Relaxed structures: Y2Pd6Sb3

Films of Y2Pd6Sb3 with (10-10) faces were cut to different thicknesses. Each has the bulk's composition, and bare surfaces. Indices refer to the conventional cell of the ordered crystal (P-62m). The in-plane lattice was held at the bulk's, and all atoms relaxed.

Y2Pd6Sb3 (P-62m), relaxed in PBEsol:
{"group": "P-62m", "cell": {"a": 7.591, "c": 4.396}, "sites": [["Pd", "3f", 0, 0.7942, 0], ["Pd", "3g", 0, 0.2837, 0.5], ["Sb", "3g", 0, 0.6172, 0.5], ["Y", "2c", "1/3", "2/3", 0]]}

Y2Pd6Sb3 (P-62m), relaxed in r2SCAN+SOC:
{"group": "P-62m", "cell": {"a": 7.664, "c": 4.445}, "sites": [["Pd", "3f", 0, 0.7941, 0], ["Pd", "3g", 0, 0.2891, 0.5], ["Sb", "3g", 0, 0.6214, 0.5], ["Y", "2c", "1/3", "2/3", 0]]}

The (10-10) surface of Y2Pd6Sb3 (P-62m), 6.6 Å film, relaxed in r2SCAN:
11
Lattice="7.6633 0 0 0 4.4484 0 0 0 18.0336" pbc="T T F"
Sb 5.324 2.224 6.259
Y 7.391 0 7.156
Pd 2.948 2.224 7.388
Pd 4.651 0 7.605
Pd 2.286 0 9.017
Sb 0.934 2.224 9.017
Pd 5.964 2.224 9.017
Pd 4.651 0 10.428
Pd 2.948 2.224 10.646
Y 7.391 0 10.877
Sb 5.324 2.224 11.775

The (10-10) surface of Y2Pd6Sb3 (P-62m), 6.6 Å film, relaxed in PBEsol:
11
Lattice="7.5914 0 0 0 4.3964 0 0 0 18.0336" pbc="T T F"
Sb 5.278 2.198 6.273
Y 7.347 0 7.16
Pd 2.935 2.198 7.444
Pd 4.611 0 7.627
Pd 2.257 0 9.017
Sb 0.884 2.198 9.017
Pd 5.862 2.198 9.017
Pd 4.611 0 10.407
Pd 2.935 2.198 10.589
Y 7.347 0 10.873
Sb 5.278 2.198 11.76

The (10-10) surface of Y2Pd6Sb3 (P-62m), 6.6 Å film, relaxed in r2SCAN+SOC:
11
Lattice="7.664 0 0 0 4.4453 0 0 0 18.0336" pbc="T T F"
Sb 5.323 2.223 6.254
Y 7.39 0 7.156
Pd 2.957 2.223 7.403
Pd 4.655 0 7.607
Pd 2.282 0 9.017
Sb 0.927 2.223 9.017
Pd 5.957 2.223 9.017
Pd 4.655 0 10.427
Pd 2.957 2.223 10.63
Y 7.39 0 10.877
Sb 5.323 2.223 11.78

The (10-10) surface of Y2Pd6Sb3 (P-62m), 13.1 Å film, relaxed in r2SCAN:
22
Lattice="7.6633 0 0 0 4.4484 0 0 0 24.608" pbc="T T F"
Sb 5.207 2.224 6.12
Pd 4.362 0 7.138
Y 7.183 0 7.293
Pd 3.536 2.224 8.434
Pd 6.13 2.224 8.761
Sb 0.981 2.224 9.001
Pd 2.168 0 9.308
Pd 4.85 0 9.938
Pd 2.575 2.224 11.144
Sb 5.172 2.224 11.244
Y 7.647 0 11.425
Y 3.815 0 13.183
Sb 1.341 2.224 13.364
Pd 6.407 2.224 13.464
Pd 1.019 0 14.67
Pd 6 0 15.3
Sb 4.813 2.224 15.607
Pd 2.299 2.224 15.847
Pd 7.367 2.224 16.174
Y 3.351 0 17.315
Pd 0.531 0 17.47
Sb 1.375 2.224 18.488

The (10-10) surface of Y2Pd6Sb3 (P-62m), 13.1 Å film, relaxed in PBEsol:
22
Lattice="7.5914 0 0 0 4.3964 0 0 0 24.608" pbc="T T F"
Sb 5.155 2.198 6.124
Pd 4.344 0 7.197
Y 7.162 0 7.329
Pd 3.44 2.198 8.424
Pd 6.022 2.198 8.721
Sb 0.916 2.198 9.103
Pd 2.143 0 9.326
Pd 4.777 0 9.95
Pd 2.597 2.198 11.15
Sb 5.182 2.198 11.235
Y 0.015 0 11.487
Y 3.811 0 13.121
Sb 1.386 2.198 13.373
Pd 6.393 2.198 13.458
Pd 0.981 0 14.658
Pd 5.938 0 15.282
Sb 4.712 2.198 15.505
Pd 2.226 2.198 15.887
Pd 7.236 2.198 16.185
Y 3.367 0 17.279
Pd 0.548 0 17.411
Sb 1.36 2.198 18.484
